Relaxed structures from a DFT study of one Au atom on free-standing monolayer 1H-WSe2 with one Se vacancy in the upper face

They can include metastable forms and reference structures, such as a clean host or a free molecule. Learned potentials proposed many of the starting structures, and made any amorphous part.

A slab (AuSe53W27, net moment 1 μB), relaxed in r2SCAN+rVV10:
81
Lattice="14.8463 8.5715 0 -14.8463 8.5715 0 0 0 17" pbc="T T F"
Se -1.66 2.886 6.733
Se 1.658 2.886 6.733
Se -1.665 14.282 6.715
Se 1.662 14.282 6.715
Se -0.001 0.005 6.769
Se -4.948 2.88 6.774
Se 4.946 2.88 6.773
Se -9.905 5.742 6.77
Se -6.604 5.738 6.77
Se -3.307 5.739 6.765
Se -0.001 5.74 6.763
Se 3.305 5.739 6.765
Se 6.602 5.739 6.77
Se 9.903 5.742 6.77
Se -11.563 8.609 6.752
Se -8.259 8.598 6.77
Se -4.959 8.593 6.771
Se -1.656 8.592 6.759
Se 1.653 8.592 6.759
Se 4.957 8.593 6.771
Se 8.257 8.598 6.77
Se 11.561 8.609 6.752
Se -3.308 11.442 6.758
Se -0.001 11.442 6.755
Se 3.306 11.442 6.758
Se -6.604 11.452 6.769
Se 6.602 11.452 6.769
W -1.63 1.021 8.399
W 1.628 1.021 8.399
W -6.599 3.836 8.437
W -3.289 3.836 8.432
W -0.001 3.816 8.417
W 3.287 3.836 8.432
W 6.597 3.836 8.437
W -11.58 6.695 8.417
W -8.254 6.693 8.435
W -4.954 6.688 8.435
W -1.656 6.691 8.427
W 1.654 6.691 8.427
W 4.952 6.688 8.435
W 8.252 6.693 8.435
W 11.578 6.695 8.417
W -9.912 9.546 8.435
W -6.609 9.549 8.437
W -3.302 9.545 8.43
W -0.001 9.539 8.422
W 3.3 9.545 8.43
W 6.606 9.549 8.437
W 9.91 9.546 8.435
W -4.947 12.401 8.429
W -1.657 12.402 8.414
W 1.655 12.402 8.414
W 4.945 12.401 8.429
W -0.001 15.185 8.359
Se -4.943 2.882 10.097
Se -1.626 2.88 10.101
Se 1.625 2.881 10.101
Se 4.941 2.882 10.097
Se -9.92 5.745 10.085
Se -6.605 5.74 10.103
Se -3.299 5.739 10.098
Se -0.001 5.732 10.082
Se 3.296 5.739 10.098
Se 6.603 5.74 10.103
Se 9.917 5.745 10.085
Se -11.599 8.599 10.08
Se -8.262 8.596 10.103
Se -4.953 8.596 10.098
Se -1.649 8.594 10.093
Se 1.647 8.594 10.093
Se 4.951 8.596 10.098
Se 8.26 8.596 10.103
Se 11.597 8.598 10.08
Se -6.598 11.456 10.1
Se -3.296 11.453 10.093
Se -0.001 11.45 10.078
Se 3.294 11.453 10.093
Se 6.596 11.456 10.1
Se -1.63 14.316 10.083
Se 1.628 14.316 10.083
Au 14.845 8.57 10.285

A slab (AuSe53W27, net moment 1 μB), relaxed in r2SCAN+rVV10:
81
Lattice="14.8463 8.5715 0 -14.8463 8.5715 0 0 0 17" pbc="T T F"
Au 0.674 0.395 5.561
Se -0.003 0 7.917
Se -1.675 2.836 8.041
Se 1.655 2.828 8.044
Se -11.57 8.592 8.043
Se 11.549 8.591 8.042
Se -1.633 14.277 8.041
Se 1.618 14.276 8.042
Se 4.942 2.854 8.098
Se -6.609 5.713 8.107
Se -3.313 5.706 8.1
Se -0.009 5.709 8.084
Se 3.292 5.702 8.102
Se 6.589 5.711 8.108
Se 9.889 5.71 8.085
Se -8.263 8.572 8.102
Se -4.96 8.567 8.115
Se -1.661 8.565 8.106
Se 1.642 8.564 8.107
Se 4.939 8.565 8.115
Se 8.241 8.571 8.1
Se -6.607 11.423 8.108
Se -3.304 11.423 8.1
Se -0.009 11.417 8.094
Se 3.285 11.422 8.099
Se 6.587 11.423 8.106
Se 9.883 11.428 8.095
Se 4.939 14.282 8.084
W 13.286 9.468 9.648
W -0.006 15.344 9.647
W 1.538 0.888 9.653
W -0.009 3.762 9.71
W 11.577 6.684 9.709
W 9.912 9.521 9.75
W -1.646 12.396 9.749
W 3.253 15.255 9.71
W -3.299 3.785 9.751
W 3.278 3.781 9.755
W 6.587 3.804 9.771
W -1.658 6.649 9.762
W 1.638 6.649 9.763
W -8.27 6.667 9.763
W -4.956 6.657 9.774
W 4.937 6.655 9.776
W 8.251 6.667 9.763
W -9.933 9.521 9.755
W -6.616 9.52 9.776
W -3.305 9.524 9.774
W -0.009 9.519 9.768
W 3.286 9.524 9.774
W 6.596 9.519 9.774
W -4.948 12.384 9.763
W 1.628 12.394 9.75
W 4.929 12.383 9.762
W 8.239 12.376 9.769
Se -1.607 2.754 11.367
Se 1.584 2.75 11.371
Se 4.923 2.843 11.429
Se -6.619 5.711 11.433
Se -3.297 5.684 11.429
Se -0.01 5.658 11.406
Se 3.277 5.682 11.431
Se 6.6 5.712 11.434
Se 9.935 5.736 11.405
Se -11.673 8.569 11.37
Se -8.288 8.569 11.43
Se -4.959 8.567 11.439
Se -1.656 8.557 11.433
Se 1.636 8.557 11.433
Se 4.94 8.567 11.439
Se 8.269 8.57 11.428
Se 11.654 8.573 11.365
Se -6.601 11.432 11.434
Se -3.291 11.449 11.429
Se -0.01 11.442 11.424
Se 3.273 11.447 11.429
Se 6.582 11.432 11.433
Se 9.904 11.415 11.424
Se 4.894 14.306 11.405
Se -1.596 14.379 11.365
Se 1.58 14.376 11.366

A slab (AuSe53W27, net moment 1 μB), relaxed in r2SCAN+rVV10:
81
Lattice="14.8463 8.5715 0 -14.8463 8.5715 0 0 0 17" pbc="T T F"
Au -0.001 2.031 5.716
Se -0.001 0.005 7.707
Se -1.661 2.833 7.881
Se 1.659 2.833 7.881
Se -4.955 2.861 7.94
Se 4.953 2.861 7.94
Se -3.306 5.709 7.945
Se -0.001 5.716 7.919
Se 3.304 5.709 7.945
Se 9.897 5.713 7.927
Se -11.563 8.592 7.882
Se -8.255 8.577 7.945
Se 8.253 8.577 7.945
Se 11.562 8.593 7.882
Se -3.294 11.428 7.945
Se -0.001 11.422 7.939
Se 3.292 11.428 7.945
Se -1.621 14.284 7.891
Se 1.619 14.284 7.891
Se 4.947 14.284 7.927
Se -6.601 5.716 7.953
Se 6.599 5.716 7.953
Se -4.952 8.571 7.959
Se -1.653 8.569 7.951
Se 1.651 8.569 7.951
Se 4.95 8.571 7.959
Se -6.597 11.428 7.952
Se 6.596 11.428 7.952
W -1.531 0.889 9.478
W 1.53 0.888 9.478
W -0.001 3.769 9.544
W -0.002 15.362 9.495
W -3.297 3.791 9.602
W 3.295 3.79 9.602
W 6.597 3.808 9.615
W -8.263 6.671 9.607
W -4.948 6.662 9.62
W -1.648 6.651 9.604
W 1.646 6.651 9.604
W 4.946 6.662 9.62
W 8.262 6.671 9.607
W -9.929 9.527 9.592
W -6.608 9.524 9.619
W -3.298 9.528 9.618
W -0.001 9.524 9.612
W 3.296 9.529 9.619
W 6.606 9.524 9.619
W 9.927 9.527 9.593
W -4.939 12.389 9.607
W -1.635 12.399 9.595
W 1.633 12.399 9.595
W 4.937 12.389 9.607
W 8.247 12.38 9.615
W -3.262 15.258 9.551
W 3.261 15.258 9.551
Se -1.592 2.752 11.203
Se 1.591 2.751 11.202
Se -9.946 5.741 11.25
Se -0.001 5.66 11.246
Se -11.676 8.577 11.203
Se 11.674 8.577 11.203
Se -1.588 14.384 11.21
Se 1.586 14.384 11.21
Se -6.611 5.716 11.278
Se -3.288 5.689 11.275
Se 3.286 5.689 11.275
Se 6.609 5.716 11.278
Se 9.944 5.741 11.25
Se -8.285 8.575 11.271
Se -4.951 8.572 11.284
Se -1.647 8.559 11.275
Se 1.645 8.559 11.275
Se 4.95 8.572 11.284
Se 8.283 8.575 11.271
Se -9.913 11.417 11.273
Se -6.592 11.436 11.278
Se -0.001 11.445 11.27
Se 6.59 11.436 11.278
Se 9.911 11.418 11.273
Se -3.283 11.452 11.273
Se 3.281 11.453 11.273

A slab (AuSe53W27, net moment 1 μB), relaxed in r2SCAN+rVV10:
81
Lattice="14.8463 8.5715 0 -14.8463 8.5715 0 0 0 17" pbc="T T F"
Au -1.807 15.311 5.663
Se 0.002 0 7.762
Se -1.662 2.83 7.938
Se 1.663 2.829 7.942
Se -11.561 8.592 7.943
Se 11.558 8.591 7.937
Se 1.622 14.288 7.939
Se -6.599 5.712 8.005
Se -3.301 5.703 7.998
Se 0 5.711 7.98
Se 3.302 5.704 7.998
Se 6.598 5.713 8.004
Se -8.252 8.573 7.997
Se -4.949 8.565 8.011
Se -1.651 8.565 8.006
Se 1.652 8.565 8.004
Se 4.948 8.569 8.012
Se 8.252 8.574 7.999
Se -9.893 11.428 7.991
Se -6.595 11.425 8.005
Se -3.295 11.421 7.997
Se 0.001 11.415 7.991
Se 3.291 11.428 7.999
Se 6.596 11.424 8.005
Se 9.892 11.427 7.992
Se -4.949 14.284 7.976
Se -1.621 14.297 7.965
Se 4.95 14.282 7.98
W -13.31 9.456 9.543
W 13.311 9.451 9.534
W 0.005 15.382 9.542
W -3.289 3.78 9.647
W 0.001 3.765 9.605
W 3.29 3.781 9.648
W 11.575 6.689 9.608
W -9.922 9.524 9.647
W 1.629 12.402 9.647
W 3.266 15.255 9.605
W -1.647 6.648 9.66
W 1.647 6.649 9.66
W -8.261 6.668 9.66
W -4.945 6.655 9.672
W 4.945 6.658 9.672
W 8.261 6.667 9.659
W -6.605 9.519 9.672
W -3.298 9.524 9.673
W 0.002 9.52 9.667
W 3.295 9.526 9.672
W 6.604 9.521 9.673
W 9.922 9.526 9.652
W -8.25 12.377 9.666
W -4.936 12.388 9.659
W -1.635 12.381 9.656
W 4.939 12.387 9.66
W 8.249 12.376 9.667
Se -1.591 2.742 11.257
Se 1.593 2.748 11.261
Se -4.932 2.846 11.325
Se -6.609 5.712 11.331
Se -3.285 5.679 11.325
Se 0 5.657 11.304
Se 3.286 5.681 11.326
Se 6.608 5.713 11.329
Se -11.666 8.572 11.261
Se -8.279 8.571 11.326
Se -4.95 8.565 11.337
Se -1.646 8.556 11.33
Se 1.647 8.556 11.331
Se 4.948 8.568 11.337
Se 8.278 8.57 11.327
Se 11.669 8.574 11.263
Se -9.914 11.416 11.323
Se -6.591 11.434 11.328
Se -3.284 11.446 11.33
Se 0.002 11.44 11.327
Se 6.591 11.433 11.331
Se 3.279 11.454 11.324
Se -4.906 14.308 11.306
Se 4.904 14.309 11.304
Se -1.586 14.383 11.256
Se 1.586 14.389 11.261

A slab (AuSe53W27, net moment 1 μB), relaxed in r2SCAN+rVV10:
81
Lattice="14.8463 8.5715 0 -14.8463 8.5715 0 0 0 17" pbc="T T F"
Au -0.01 1.967 5.713
Se -0.001 0.005 7.71
Se -1.662 2.832 7.883
Se 1.66 2.832 7.883
Se -4.955 2.86 7.943
Se 4.953 2.86 7.942
Se -3.306 5.708 7.948
Se -0.001 5.715 7.922
Se 3.304 5.708 7.948
Se -11.563 8.591 7.884
Se -8.255 8.576 7.948
Se 8.253 8.576 7.948
Se 11.561 8.592 7.885
Se -3.294 11.427 7.948
Se -0.001 11.421 7.942
Se 3.292 11.427 7.948
Se -4.949 14.284 7.93
Se -1.621 14.283 7.894
Se 1.619 14.283 7.894
Se 4.947 14.283 7.93
Se -6.601 5.715 7.956
Se 6.599 5.715 7.956
Se -4.952 8.571 7.962
Se -1.653 8.569 7.954
Se 1.651 8.569 7.954
Se 4.95 8.57 7.962
Se -6.597 11.427 7.955
Se 6.595 11.427 7.955
W -1.531 0.888 9.48
W 1.53 0.888 9.48
W -0.001 3.768 9.546
W -0.001 15.36 9.498
W -3.297 3.79 9.605
W 3.295 3.789 9.604
W 6.597 3.807 9.618
W 1.646 6.65 9.607
W -8.263 6.67 9.61
W -4.948 6.661 9.623
W -1.648 6.65 9.607
W 4.946 6.661 9.623
W 8.261 6.67 9.61
W -9.929 9.526 9.595
W -6.608 9.524 9.622
W -3.298 9.528 9.622
W -0.001 9.523 9.616
W 3.296 9.527 9.622
W 6.606 9.523 9.622
W 9.927 9.526 9.595
W -4.939 12.388 9.61
W -1.635 12.398 9.599
W 1.634 12.398 9.598
W 4.937 12.388 9.61
W 8.247 12.379 9.618
W -3.262 15.257 9.554
W 3.26 15.257 9.554
Se -1.592 2.751 11.205
Se 1.59 2.75 11.205
Se -0.001 5.659 11.249
Se -11.676 8.576 11.206
Se 11.674 8.576 11.206
Se -1.588 14.383 11.213
Se 1.586 14.383 11.213
Se -6.611 5.716 11.281
Se -3.287 5.688 11.278
Se 3.285 5.688 11.278
Se 6.609 5.715 11.281
Se 9.944 5.74 11.253
Se -8.285 8.574 11.274
Se -4.951 8.571 11.287
Se -1.647 8.558 11.278
Se 1.645 8.558 11.278
Se 4.949 8.571 11.287
Se 8.283 8.574 11.274
Se -9.914 11.416 11.276
Se -6.592 11.435 11.281
Se -0.001 11.444 11.274
Se 6.59 11.435 11.281
Se 9.912 11.417 11.276
Se -3.282 11.452 11.276
Se 3.281 11.451 11.276
Se 4.901 14.311 11.253

A slab (AuSe53W27, net moment 1 μB), relaxed in r2SCAN+rVV10:
81
Lattice="14.8463 8.5715 0 -14.8463 8.5715 0 0 0 17" pbc="T T F"
Se -1.668 2.882 6.719
Se 11.545 8.582 6.743
Se -1.649 14.273 6.735
Se 1.665 14.255 6.714
Se 1.652 2.843 6.75
Se -4.953 2.861 6.767
Se 4.943 2.854 6.78
Se -9.9 5.715 6.768
Se -6.603 5.72 6.766
Se -3.308 5.726 6.762
Se -0.001 5.714 6.767
Se 3.301 5.706 6.772
Se 6.601 5.711 6.775
Se 9.907 5.721 6.775
Se -11.563 8.583 6.754
Se -8.258 8.577 6.773
Se -4.956 8.578 6.773
Se -1.653 8.574 6.764
Se 1.653 8.566 6.764
Se 4.953 8.563 6.773
Se 8.25 8.572 6.768
Se -6.602 11.432 6.775
Se -3.301 11.428 6.765
Se 0.001 11.422 6.763
Se 3.307 11.415 6.761
Se 6.6 11.426 6.765
Se -0.017 17.13 6.771
W -1.662 1.023 8.382
W 1.628 0.952 8.41
W -6.602 3.815 8.431
W -3.293 3.821 8.424
W -0.013 3.789 8.418
W 3.285 3.803 8.44
W 6.597 3.81 8.443
W -8.251 6.67 8.434
W -4.955 6.67 8.434
W -1.657 6.67 8.428
W 1.652 6.664 8.432
W 4.949 6.659 8.44
W 8.252 6.67 8.437
W -9.913 9.518 8.441
W -6.607 9.528 8.44
W -3.299 9.528 8.435
W 0.002 9.517 8.428
W 3.3 9.518 8.433
W 6.604 9.523 8.436
W 9.903 9.525 8.428
W -4.945 12.382 8.436
W -1.648 12.383 8.423
W 1.662 12.38 8.421
W 4.947 12.374 8.429
W 0.045 15.178 8.373
W 3.271 15.237 8.418
W -3.27 15.253 8.422
Se 1.615 2.836 10.095
Se -4.946 2.862 10.09
Se -1.642 2.863 10.102
Se 4.94 2.854 10.104
Se -6.604 5.716 10.101
Se -3.302 5.718 10.097
Se -0.004 5.705 10.084
Se 3.293 5.709 10.104
Se 6.603 5.715 10.106
Se 9.92 5.727 10.09
Se -11.591 8.558 10.091
Se -8.259 8.57 10.105
Se -4.951 8.576 10.1
Se -1.648 8.571 10.097
Se 1.649 8.568 10.099
Se 4.952 8.569 10.1
Se 8.259 8.575 10.101
Se 11.59 8.59 10.079
Se -6.596 11.433 10.106
Se -3.291 11.435 10.099
Se 0.005 11.428 10.086
Se 3.3 11.425 10.096
Se 6.598 11.431 10.098
Se -1.614 14.308 10.079
Se 1.651 14.288 10.098
Se 4.934 14.289 10.085
Au -0.029 17.123 10.286
